Relaxed surfaces of Ca2MgZn3 (R-3m)

Miller indices refer to the conventional cell with roughly a = 5.6 Å, c = 14.6 Å. A slab's termination, or an adsorbate's site, needn't be the most stable one. Unless it was free, the lattice is the bulk crystal's, which may come from another functional.

A (01-15) slab (20 Ca, 10 Mg and 30 Zn atoms), relaxed in r2SCAN+rVV10:
60
Lattice="9.796 0 0 -3.2876 10.8633 0 0 0 26.9775" pbc="T T F"
Zn 1.481 3.422 8.173
Ca 7.443 2.3 8.265
Ca 5.686 7.61 8.346
Ca 3.729 1.121 8.631
Mg 4.606 4.353 8.589
Ca 2.058 6.564 8.628
Mg 3.174 9.877 8.612
Zn 0.577 1.199 8.785
Zn -0.501 4.768 8.794
Zn -1.111 7.22 8.988
Zn -1.859 9.663 8.985
Zn 7.051 5.135 9.924
Zn 5.504 10.506 9.989
Ca 0.735 9.12 10.81
Ca 2.408 3.685 10.933
Zn 6.39 0.507 10.986
Zn 5.591 3.109 10.965
Zn 4.73 5.913 11.012
Zn 3.941 8.571 11.018
Mg 1.575 0.461 11.186
Mg -0.061 5.923 11.19
Ca 8.87 2.677 11.337
Ca 7.156 8.097 11.484
Zn 4.054 1.21 12.185
Zn 2.429 6.674 12.189
Ca 7.172 5.109 13.136
Ca 5.545 10.594 13.213
Zn 1.463 1.938 13.481
Mg 6.386 1.933 13.452
Zn 0.655 4.645 13.489
Zn -0.153 7.352 13.496
Mg 4.72 7.357 13.525
Zn -0.989 10.077 13.489
Ca 3.934 4.181 13.842
Ca 2.273 9.559 13.765
Zn 8.677 2.616 14.788
Zn 7.052 8.08 14.792
Ca 3.949 1.194 15.494
Ca 2.236 6.614 15.641
Mg 1.371 3.368 15.787
Mg -0.265 8.829 15.791
Zn 7.165 0.719 15.96
Zn 6.375 3.377 15.965
Ca -1.098 5.605 16.045
Zn 5.514 6.181 16.013
Zn 4.716 8.783 15.991
Ca 0.575 0.17 16.167
Zn 2.315 9.647 16.989
Zn 4.054 4.155 17.054
Zn 2.421 2.07 17.99
Zn -0.118 10.49 17.993
Zn 1.811 4.523 18.184
Zn 0.733 8.091 18.193
Ca -0.748 2.727 18.349
Ca -2.419 8.169 18.347
Mg 6.5 4.937 18.388
Mg 4.644 10.276 18.366
Ca 5.42 1.68 18.631
Ca 3.663 6.99 18.712
Zn -0.171 5.869 18.804

A (20-25) slab (24 Ca, 12 Mg and 36 Zn atoms), relaxed in r2SCAN+rVV10:
72
Lattice="11.3499 0 0 -2.8375 12.262 0 0 0 25.9918" pbc="T T F"
Mg 8.521 11.964 7.511
Ca 8.512 7.186 7.735
Ca 2.847 7.041 7.765
Zn -1.378 9.983 8.639
Zn 7.06 9.983 8.644
Zn 1.515 10.027 8.75
Zn 4.167 10.02 8.746
Zn 2.854 4.106 8.77
Zn 8.496 4.201 8.758
Ca 8.463 0.644 8.976
Ca 2.892 0.656 8.98
Ca -0.008 2.988 9.103
Ca 5.687 3.031 9.249
Mg 0.006 7.743 9.304
Mg 5.676 7.743 9.315
Zn 2.843 11.795 10.163
Zn 1.4 5.595 10.343
Zn 8.511 11.894 10.318
Zn 4.275 5.613 10.379
Zn 7.083 5.631 10.402
Zn 9.945 5.614 10.369
Ca 2.834 8.372 11.008
Ca 8.519 8.436 11.007
Mg 2.839 3.223 11.224
Mg 8.514 3.21 11.194
Ca -0.02 10.433 11.392
Ca 5.698 10.428 11.399
Zn 4.284 1.013 12.015
Zn 7.054 1.019 11.997
Zn 1.455 1.015 12.064
Zn 9.904 1.019 12.054
Zn 0.012 7.166 12.078
Zn 5.665 7.182 12.101
Ca -0.001 3.912 12.67
Ca 5.676 3.913 12.724
Mg 2.84 11.041 12.924
Mg 8.509 11.07 13.068
Ca 2.838 5.937 13.322
Ca 8.511 5.936 13.268
Zn 2.826 2.683 13.914
Zn 8.522 2.667 13.891
Zn 1.383 8.834 13.928
Zn 4.283 8.83 13.938
Zn -1.446 8.836 13.977
Zn 7.133 8.83 13.995
Ca 0.02 11.678 14.6
Ca 5.652 11.683 14.593
Mg -0.002 6.626 14.768
Mg 5.674 6.639 14.798
Ca 5.668 1.413 14.985
Ca 0.004 1.477 14.984
Zn 4.242 4.235 15.623
Zn 7.105 4.218 15.589
Zn 9.913 4.236 15.613
Zn 1.437 4.254 15.649
Zn 2.839 10.217 15.674
Zn 8.507 10.316 15.829
Mg 2.832 2.106 16.688
Mg 8.512 2.106 16.676
Ca 8.5 6.818 16.743
Ca 2.845 6.861 16.889
Ca -0.055 9.193 17.012
Ca 5.725 9.205 17.016
Zn 5.691 5.649 17.233
Zn -0.017 5.743 17.222
Zn -1.515 12.084 17.242
Zn 7.183 12.091 17.246
Zn 4.29 12.128 17.348
Zn 1.378 12.128 17.352
Ca -0.01 2.808 18.226
Ca 5.676 2.663 18.257
Mg 2.829 10.147 18.481

A (01-15) slab (10 Ca, 5 Mg and 15 Zn atoms), relaxed in r2SCAN+rVV10 with the first 11 atoms held:
30
Lattice="5.675 0 0 2.8375 9.376 0 0 0 26.0579" pbc="T T F"
Zn 2.837 8.413 11.373
Ca 2.837 3.299 12.293
Mg 5.675 1.578 12.569
Zn 4.256 6.266 12.569
Zn 7.094 6.266 12.569
Ca 5.675 9.232 12.845
Zn 5.675 4.119 13.765
Ca 2.837 8.382 14.684
Zn 1.419 1.972 14.961
Zn 4.256 1.972 14.961
Mg 5.675 6.66 14.961
Ca 5.676 2.556 7.423
Mg 2.837 0.774 7.754
Ca 2.838 8.202 7.806
Zn 4.279 5.267 8.058
Zn 7.073 5.269 8.055
Zn 2.836 3.251 9.026
Ca 5.676 7.585 9.898
Zn 1.37 1.114 10.119
Zn 4.305 1.119 10.118
Mg 2.839 5.898 10.252
Ca 5.676 4.089 10.497
Ca 2.838 4.917 15.176
Zn 5.67 9.262 16.208
Zn 4.282 7.209 17.211
Zn 7.063 7.207 17.214
Ca 5.674 4.296 17.34
Mg 2.836 2.463 17.397
Ca 5.672 0.532 17.752
Zn 2.84 5.347 18.078

A (02-27) slab (28 Ca, 14 Mg and 42 Zn atoms), relaxed in r2SCAN+rVV10:
84
Lattice="11.3499 0 0 2.8375 14.6549 0 0 0 25.7303" pbc="T T F"
Mg 11.347 0.102 7.61
Ca 5.848 13.101 8.02
Ca 11.193 13.081 8.014
Ca 2.841 7.185 8.328
Ca 8.52 7.185 8.325
Zn 4.372 9.948 8.504
Zn 7.188 10.049 8.534
Zn 12.623 9.955 8.501
Zn 9.875 10.052 8.531
Zn 5.685 2.306 8.733
Zn 11.351 2.479 8.798
Mg 5.677 5.28 8.898
Mg 11.359 5.292 8.932
Ca 2.852 3.47 9.285
Ca 8.508 3.487 9.326
Zn 5.718 8.037 9.695
Zn 11.327 8.028 9.756
Zn 1.545 0.647 9.878
Zn 9.801 0.645 9.878
Ca 2.834 12.427 9.922
Zn 4.329 0.625 9.996
Zn 7.042 0.626 10
Ca 8.525 12.477 10.216
Mg 5.688 10.894 10.626
Mg 11.343 10.884 10.661
Ca 2.817 9.131 11.101
Zn 1.46 6.134 11.21
Zn 4.199 6.106 11.177
Zn 7.117 6.121 11.186
Zn 9.931 6.142 11.22
Ca 8.536 9.105 11.156
Zn 11.346 13.547 11.392
Zn 5.688 13.55 11.37
Ca 5.664 3.248 11.565
Ca 11.366 3.241 11.606
Mg 2.852 1.619 12.173
Mg 8.503 1.629 12.189
Ca 2.829 14.57 12.653
Zn 8.508 4.296 12.768
Zn 4.219 11.593 12.798
Ca 8.523 14.632 12.847
Ca 5.664 8.545 12.884
Zn 7.094 11.589 12.865
Zn 9.968 11.585 12.932
Zn 12.769 11.589 12.865
Zn 2.842 4.226 12.962
Ca 11.358 8.607 13.077
Mg 2.847 6.893 13.541
Mg 8.498 6.903 13.558
Ca 11.334 5.282 14.125
Ca 5.686 5.274 14.165
Zn 2.842 9.63 14.338
Zn 8.499 9.627 14.36
Zn 1.418 2.381 14.51
Zn 4.233 2.401 14.545
Zn 9.89 2.389 14.52
Zn 7.151 2.416 14.553
Ca 11.37 14.046 14.629
Ca 5.651 14.072 14.575
Mg 2.844 12.293 15.07
Mg 8.5 12.284 15.104
Ca 5.662 10.7 15.515
Zn 4.308 7.897 15.73
Zn 7.021 7.897 15.734
Ca 11.354 10.75 15.808
Zn 1.549 7.877 15.852
Zn 9.805 7.876 15.852
Zn 5.632 0.485 16.035
Zn 11.372 0.495 15.974
Ca 2.842 5.036 16.404
Ca 8.498 5.052 16.446
Mg 5.673 3.242 16.832
Mg 11.34 3.23 16.799
Zn 11.348 6.043 16.932
Zn 5.665 6.217 16.997
Zn 4.313 13.126 17.199
Zn 6.999 13.128 17.196
Zn 9.816 13.229 17.226
Zn 12.914 13.222 17.229
Ca 2.83 1.337 17.405
Ca 8.509 1.337 17.403
Ca 2.995 10.096 17.716
Ca 8.34 10.076 17.71
Mg 11.352 8.421 18.12

A (11-26) slab (24 Ca, 12 Mg and 36 Zn atoms), relaxed in r2SCAN+rVV10:
72
Lattice="9.8293 0 0 -3.2764 14.5631 0 0 0 25.6873" pbc="T T F"
Ca 1.623 7.021 7.911
Zn 3.785 9.345 7.949
Zn -0.518 9.36 7.886
Ca 4.971 14.037 7.919
Mg 4.862 6.718 8.399
Mg -1.651 13.694 8.418
Zn 8.403 3.149 8.684
Zn 1.649 10.35 8.688
Ca 8.117 6.348 8.829
Ca 1.548 13.452 8.859
Ca 3.215 2.365 9.124
Ca 6.555 9.648 9.249
Zn 0.685 4.367 9.391
Zn 3.91 11.469 9.376
Zn 5.738 4.357 9.521
Zn -0.697 11.405 9.534
Mg 6.484 1.63 9.902
Zn 3.259 5.314 10.186
Zn 6.492 12.587 10.265
Mg -0.029 8.773 10.423
Ca 0.046 1.193 10.561
Ca 3.282 8.442 10.735
Zn 4.058 13.633 10.983
Zn 0.827 6.338 11.132
Zn 5.808 6.528 11.123
Zn -0.739 13.654 11.091
Ca 8.178 4.168 11.54
Ca 1.629 11.412 11.612
Zn 4.914 0.168 11.875
Mg 1.68 3.775 11.871
Mg 4.926 11.037 11.915
Zn 8.094 7.426 12.026
Ca 4.888 3.383 12.318
Ca -1.691 10.651 12.439
Zn 7.314 1.225 12.637
Zn 2.501 1.223 12.714
Zn 5.69 8.539 12.973
Zn 0.877 8.538 13.05
Ca 6.606 13.674 13.248
Ca 3.303 6.379 13.369
Zn 0.097 2.337 13.662
Mg 6.511 5.987 13.816
Zn 3.277 9.595 13.813
Mg -0.011 13.288 13.772
Ca 0.013 5.595 14.148
Ca 3.286 12.914 14.075
Zn 2.383 3.234 14.564
Zn 7.364 3.425 14.556
Zn 5.654 10.671 14.597
Zn 0.857 10.693 14.704
Ca 4.909 1.321 14.952
Ca -1.684 8.57 15.127
Mg 8.22 0.989 15.264
Zn -1.577 11.738 15.422
Zn 4.932 4.448 15.501
Mg 1.707 8.133 15.786
Zn 2.453 5.406 16.166
Zn 5.612 12.921 16.153
Zn 7.506 5.395 16.296
Zn 1.005 12.856 16.312
Ca 1.636 0.115 16.438
Ca 4.976 7.397 16.564
Ca 3.367 10.873 16.829
Ca 0.074 3.414 16.858
Zn -0.212 6.614 17.003
Zn 3.266 13.976 16.999
Mg 3.329 3.044 17.288
Mg 6.566 10.631 17.269
Zn 4.406 0.418 17.738
Zn 8.709 0.403 17.801
Ca 6.568 2.741 17.776
Ca -0.056 10.288 17.768

A (10-17) slab (24 Ca, 12 Mg and 36 Zn atoms), relaxed in r2SCAN+rVV10:
72
Lattice="11.3499 0 0 -2.8375 12.3418 0 0 0 25.9209" pbc="T T F"
Zn 8.514 3.784 7.782
Ca 8.516 7.498 7.789
Ca 2.822 7.774 7.833
Mg 8.5 10.895 8.368
Mg 2.839 11.034 8.4
Ca -0.072 2.164 8.646
Ca 5.745 2.189 8.63
Zn -0.972 5.152 8.639
Zn 6.653 5.156 8.632
Zn 1.523 5.122 8.715
Zn 4.15 5.127 8.715
Zn 0.049 7.287 9.427
Zn 5.615 7.278 9.418
Ca 5.684 12.249 9.44
Ca -0.018 12.174 9.485
Mg 2.836 3.16 10.103
Zn -1.442 9.327 10.244
Zn 7.092 9.333 10.223
Zn 4.24 9.378 10.245
Zn 1.445 9.374 10.265
Mg 8.512 3.211 10.373
Ca 8.511 6.478 10.999
Zn 8.516 11.656 11.028
Ca 2.835 6.517 11.099
Zn 2.83 11.622 11.081
Ca 0.037 4.457 11.443
Ca 5.635 4.458 11.439
Zn 6.974 1.517 11.871
Zn 10.045 1.524 11.876
Zn 1.4 1.56 11.909
Zn 4.273 1.56 11.916
Mg -0.011 7.784 12.139
Mg 5.683 7.782 12.126
Ca 5.675 11.026 12.592
Ca -0.001 11.023 12.661
Zn 2.833 3.743 12.862
Zn 8.517 4.033 13.059
Ca 2.837 9.091 13.329
Ca 8.513 9.094 13.26
Mg -2.827 12.333 13.782
Mg 2.829 12.335 13.795
Zn -1.4 6.215 14.011
Zn 7.077 6.215 14.005
Zn 1.305 6.251 14.045
Zn 4.376 6.258 14.05
Ca -0.037 3.318 14.478
Ca 5.715 3.317 14.482
Ca 8.515 1.258 14.821
Zn 5.683 8.495 14.84
Ca 2.839 1.297 14.922
Zn -0.003 8.461 14.893
Mg 2.838 4.564 15.548
Zn 4.273 10.739 15.676
Zn 7.067 10.743 15.656
Zn -1.396 10.79 15.677
Zn 1.42 10.784 15.698
Mg 8.514 4.616 15.818
Ca 8.53 7.943 16.436
Zn -0.049 0.488 16.494
Zn 5.735 0.498 16.503
Ca 2.828 7.868 16.481
Zn 7.2 2.648 17.206
Zn 9.827 2.654 17.206
Zn 0.972 2.624 17.282
Zn 4.697 2.619 17.289
Ca 0.072 5.611 17.274
Ca 5.605 5.586 17.291
Mg 5.673 9.083 17.521
Mg 0.012 9.222 17.553
Ca 8.528 0.002 18.088
Ca 2.834 0.277 18.132
Zn 2.836 3.991 18.139
